Relaxed structures: P63/mmc MgMoN2(10-12) on I-4 ZnAl2Te4(100)

2 cells of MgMoN2(10-12) on 1 of ZnAl2Te4(100), with [1-210] along [010]; the film is strained by +3.3% and +1.6% in the plane and −1.1% along its normal. The learned potential PET-MAD placed the film on the substrate, for up to three pairs of terminations. DFT then relaxed up to 6 Å on each side of the interface, with the rest of the substrate held and the rest of the film rigid, and the same atoms of each slab alone.

The interface (12 Al, 40 Mg, 40 Mo, 80 N, 24 Te and 6 Zn atoms), relaxed in r2SCAN+rVV10:
202
Lattice="6.006 0 0 0 11.8358 0 0 0 56" pbc="T T F"
Te 4.556 7.337 7.145
Te 1.445 10.41 7.228
Al 5.968 8.815 8.65
Zn 3.402 6.426 9.172
Al 2.594 11.357 9.242
Te 1.428 1.603 10.25
Te 4.589 4.353 10.28
Te 1.482 7.556 10.48
Te 4.514 10.209 10.471
Zn 6.002 0.029 11.889
Al 3.015 2.972 11.881
Al 0.005 5.905 11.876
Te 4.437 7.488 13.29
Te 1.59 10.266 13.31
Te 1.413 4.348 13.446
Te 4.572 1.57 13.466
Al 3.003 0 14.879
Zn 3.003 5.918 14.879
Al 0 8.877 14.879
Te 1.434 1.57 16.293
Te 4.593 4.348 16.313
Te 4.416 10.266 16.449
Te 1.569 7.488 16.469
Zn 0 0 17.882
Al 3.003 2.959 17.882
Al 0 5.918 17.882
Te 4.437 7.488 19.296
Te 1.59 10.266 19.316
Te 4.572 1.57 19.472
Te 1.413 4.348 19.452
Zn 3.13 5.813 20.932
Al 6.005 8.85 20.88
Al 3.003 11.819 20.862
Te 1.538 1.795 22.09
Te 1.595 7.514 22.441
Te 4.362 10.142 22.442
Te 4.635 4.818 22.75
Zn 5.744 0.344 23.045
Al 3.094 3.147 23.814
Te 4.337 1.227 24.948
Al 1.445 7.348 25.045
Te 1.421 4.508 25.604
N 0.03 7.704 26.169
N 2.869 7.724 26.162
Mg 4.448 6.598 27.05
Mo 2.943 9.303 27.257
Mo 5.963 9.298 27.259
N 1.445 10.783 27.308
N 4.458 10.786 27.346
Mg 2.919 0.579 27.377
Mg 5.961 0.613 27.368
Mg 1.46 6.655 27.568
N 1.449 2.206 27.686
N 4.442 2.292 27.783
Mo 3.02 3.693 27.968
Mo 5.881 3.686 27.96
N 4.452 8.543 28.483
N 1.451 8.56 28.533
N 2.977 5.667 28.734
N 5.934 5.662 28.725
Mo 1.448 10.468 29.418
Mo 4.453 10.458 29.408
N 2.95 0.14 29.569
N 5.951 0.14 29.568
Mg 1.447 1.708 29.714
Mg 4.449 1.679 29.766
Mg 2.981 7.654 29.753
Mg 5.925 7.652 29.75
N 2.945 3.374 29.942
N 5.956 3.37 29.936
Mo 1.449 4.908 30.093
Mo 4.453 4.926 30.094
N 2.951 9.664 30.712
N 5.952 9.664 30.713
N 1.449 6.806 31.046
N 4.453 6.809 31.055
Mo 2.949 11.562 31.627
Mo 5.953 11.562 31.627
N 1.448 1.26 31.807
N 4.451 1.261 31.815
Mg 2.95 2.868 31.986
Mg 5.953 2.868 31.986
Mg 1.45 8.788 31.986
Mg 4.453 8.788 31.986
N 1.447 4.479 32.169
N 4.45 4.479 32.169
Mo 2.951 6.016 32.361
Mo 5.955 6.016 32.361
N 1.448 10.766 32.922
N 4.451 10.766 32.922
N 2.952 7.917 33.295
N 5.955 7.917 33.295
Mo 1.448 0.832 33.857
Mo 4.45 0.832 33.857
N 2.95 2.369 34.049
N 5.954 2.369 34.049
Mg 1.448 3.973 34.229
Mg 4.451 3.973 34.229
Mg 2.951 9.893 34.229
Mg 5.954 9.893 34.229
N 2.949 5.585 34.413
N 5.952 5.585 34.413
Mo 1.45 7.121 34.605
Mo 4.453 7.121 34.605
N 2.949 0.035 35.166
N 5.952 0.035 35.166
N 1.45 9.022 35.538
N 4.453 9.022 35.538
Mo 2.949 1.937 36.101
Mo 5.952 1.937 36.101
N 1.449 3.474 36.292
N 4.452 3.474 36.292
Mg 2.95 5.078 36.473
Mg 5.953 5.078 36.473
Mg 1.45 10.998 36.473
Mg 4.453 10.998 36.473
N 1.447 6.69 36.656
N 4.45 6.69 36.656
Mo 2.951 8.226 36.848
Mo 5.955 8.226 36.848
N 1.448 1.141 37.409
N 4.451 1.141 37.409
N 2.952 10.127 37.782
N 5.955 10.127 37.782
Mo 1.448 3.043 38.344
Mo 4.45 3.043 38.344
N 2.95 4.58 38.536
N 5.954 4.58 38.536
Mg 2.951 0.268 38.716
Mg 5.954 0.268 38.716
Mg 1.448 6.183 38.716
Mg 4.451 6.183 38.716
N 2.949 7.795 38.9
N 5.952 7.795 38.9
Mo 1.45 9.331 39.092
Mo 4.453 9.331 39.092
N 2.949 2.246 39.653
N 5.952 2.246 39.653
N 1.45 11.233 40.025
N 4.453 11.233 40.025
Mo 2.949 4.148 40.588
Mo 5.952 4.148 40.588
N 1.449 5.685 40.78
N 4.452 5.685 40.78
Mg 1.45 1.373 40.96
Mg 4.453 1.373 40.96
Mg 2.95 7.289 40.96
Mg 5.953 7.289 40.96
N 1.447 8.9 41.144
N 4.45 8.9 41.144
Mo 2.951 10.436 41.335
Mo 5.955 10.436 41.335
N 1.448 3.351 41.897
N 4.451 3.351 41.897
N 2.952 0.502 42.269
N 5.955 0.502 42.269
Mo 1.448 5.253 42.832
Mo 4.45 5.253 42.832
N 2.95 6.79 43.023
N 5.954 6.79 43.023
Mg 2.951 2.478 43.204
Mg 5.954 2.478 43.204
Mg 1.448 8.394 43.204
Mg 4.451 8.394 43.204
N 2.949 10.005 43.387
N 5.952 10.005 43.387
Mo 1.45 11.539 43.566
Mo 4.453 11.539 43.566
N 2.951 4.461 44.133
N 5.954 4.461 44.133
N 1.452 1.596 44.457
N 4.455 1.596 44.457
Mo 2.95 6.35 45.097
Mo 5.952 6.35 45.097
N 1.45 7.916 45.248
N 4.453 7.916 45.248
Mg 1.453 3.639 45.422
Mg 4.456 3.639 45.422
Mg 2.953 9.57 45.449
Mg 5.955 9.57 45.449
N 1.451 11.106 45.611
N 4.454 11.106 45.611
Mo 2.955 0.785 45.733
Mo 5.958 0.785 45.733
N 1.453 5.63 46.504
N 4.456 5.63 46.504
N 2.955 2.711 46.596
N 5.958 2.711 46.596
Mo 1.46 7.642 47.167
Mo 4.463 7.642 47.167
N 2.947 9.049 47.568
N 5.95 9.049 47.568
Mg 2.956 4.629 47.848
Mg 5.959 4.629 47.848
Mg 1.45 10.704 47.761
Mg 4.453 10.704 47.761
N 2.955 0.477 47.933
N 5.958 0.477 47.933
Mo 1.455 2.006 47.91
Mo 4.458 2.006 47.91
N 1.452 3.485 48.872
N 4.455 3.485 48.872

The strained slab of P63/mmc MgMoN2(10-12) alone (40 Mg, 40 Mo and 80 N atoms), relaxed in r2SCAN+rVV10:
160
Lattice="6.006 0 0 0 11.8358 0 0 0 35.84" pbc="T T F"
N 2.952 7.773 6.638
N 5.955 7.773 6.638
Mg 1.451 6.585 7.615
Mg 4.454 6.586 7.615
Mo 2.952 9.253 7.595
Mo 5.956 9.253 7.595
N 1.451 10.785 7.597
N 4.454 10.785 7.597
Mg 2.952 0.563 7.736
Mg 5.955 0.563 7.736
N 1.451 2.241 7.94
N 4.454 2.241 7.94
Mo 2.953 3.654 8.314
Mo 5.956 3.654 8.314
N 1.451 8.558 8.891
N 4.454 8.558 8.89
N 2.952 5.661 9.036
N 5.955 5.661 9.036
Mo 1.451 10.489 9.757
Mo 4.454 10.489 9.757
N 2.952 0.165 9.893
N 5.955 0.165 9.893
Mg 1.451 1.711 10.051
Mg 4.454 1.711 10.051
Mg 2.953 7.626 10.071
Mg 5.956 7.626 10.071
N 2.952 3.362 10.259
N 5.955 3.362 10.259
Mo 1.451 4.918 10.416
Mo 4.454 4.918 10.416
N 2.952 9.69 11.044
N 5.955 9.69 11.045
N 1.452 6.811 11.378
N 4.455 6.811 11.378
Mo 2.952 11.577 11.953
Mo 5.955 11.577 11.953
N 1.45 1.274 12.136
N 4.453 1.274 12.136
Mg 2.952 2.874 12.311
Mg 5.955 2.874 12.311
Mg 1.452 8.794 12.311
Mg 4.455 8.794 12.311
N 1.45 4.486 12.495
N 4.453 4.486 12.495
Mo 2.954 6.022 12.686
Mo 5.957 6.022 12.686
N 1.45 10.772 13.248
N 4.453 10.772 13.248
N 2.954 7.923 13.62
N 5.957 7.923 13.62
Mo 1.45 0.839 14.183
Mo 4.453 0.839 14.183
N 2.953 2.376 14.374
N 5.956 2.376 14.374
Mg 1.45 3.979 14.555
Mg 4.453 3.979 14.555
Mg 2.953 9.899 14.555
Mg 5.956 9.899 14.555
N 2.951 5.591 14.738
N 5.954 5.591 14.738
Mo 1.452 7.127 14.93
Mo 4.455 7.127 14.93
N 2.952 0.042 15.491
N 5.955 0.042 15.491
N 1.453 9.029 15.864
N 4.456 9.029 15.864
Mo 2.951 1.944 16.426
Mo 5.954 1.944 16.426
N 1.451 3.481 16.618
N 4.454 3.481 16.618
Mg 2.952 5.085 16.798
Mg 5.955 5.085 16.798
Mg 1.452 11.005 16.798
Mg 4.455 11.005 16.798
N 1.45 6.696 16.982
N 4.453 6.696 16.982
Mo 2.954 8.232 17.174
Mo 5.957 8.232 17.174
N 1.45 1.147 17.735
N 4.453 1.147 17.735
N 2.954 10.134 18.107
N 5.957 10.134 18.107
Mo 1.45 3.049 18.67
Mo 4.453 3.049 18.67
N 2.953 4.586 18.861
N 5.956 4.586 18.861
Mg 2.953 0.274 19.042
Mg 5.956 0.274 19.042
Mg 1.45 6.19 19.042
Mg 4.453 6.19 19.042
N 2.951 7.802 19.226
N 5.954 7.802 19.226
Mo 1.452 9.338 19.417
Mo 4.455 9.338 19.417
N 2.952 2.252 19.979
N 5.955 2.252 19.979
N 1.453 11.239 20.351
N 4.456 11.239 20.351
Mo 2.951 4.154 20.913
Mo 5.954 4.154 20.913
N 1.451 5.691 21.105
N 4.454 5.691 21.105
Mg 1.452 1.379 21.286
Mg 4.455 1.379 21.286
Mg 2.952 7.295 21.286
Mg 5.955 7.295 21.286
N 1.45 8.907 21.469
N 4.453 8.907 21.469
Mo 2.954 10.443 21.661
Mo 5.957 10.443 21.661
N 1.45 3.357 22.222
N 4.453 3.357 22.222
N 2.954 0.509 22.595
N 5.957 0.509 22.595
Mo 1.45 5.259 23.157
Mo 4.453 5.259 23.157
N 2.953 6.796 23.349
N 5.956 6.796 23.349
Mg 2.953 2.484 23.529
Mg 5.956 2.484 23.529
Mg 1.45 8.4 23.529
Mg 4.453 8.4 23.529
N 2.951 10.012 23.713
N 5.954 10.012 23.713
Mo 1.452 11.545 23.892
Mo 4.455 11.545 23.892
N 2.954 4.467 24.458
N 5.957 4.467 24.458
N 1.454 1.603 24.783
N 4.457 1.603 24.783
Mo 2.952 6.357 25.423
Mo 5.955 6.357 25.423
N 1.452 7.923 25.573
N 4.455 7.923 25.573
Mg 1.455 3.646 25.747
Mg 4.458 3.646 25.747
Mg 2.955 9.576 25.774
Mg 5.958 9.576 25.774
N 1.453 11.113 25.936
N 4.456 11.113 25.936
Mo 2.958 0.792 26.059
Mo 5.961 0.792 26.059
N 1.455 5.637 26.83
N 4.458 5.637 26.83
N 2.957 2.717 26.921
N 5.96 2.717 26.921
Mo 1.462 7.648 27.492
Mo 4.465 7.648 27.492
N 2.949 9.056 27.894
N 5.952 9.056 27.894
Mg 1.452 10.711 28.087
Mg 4.455 10.711 28.087
Mo 1.457 2.013 28.235
Mo 4.46 2.013 28.235
Mg 2.958 4.635 28.173
Mg 5.961 4.635 28.173
N 2.957 0.484 28.259
N 5.96 0.484 28.259
N 1.454 3.492 29.198
N 4.457 3.492 29.198
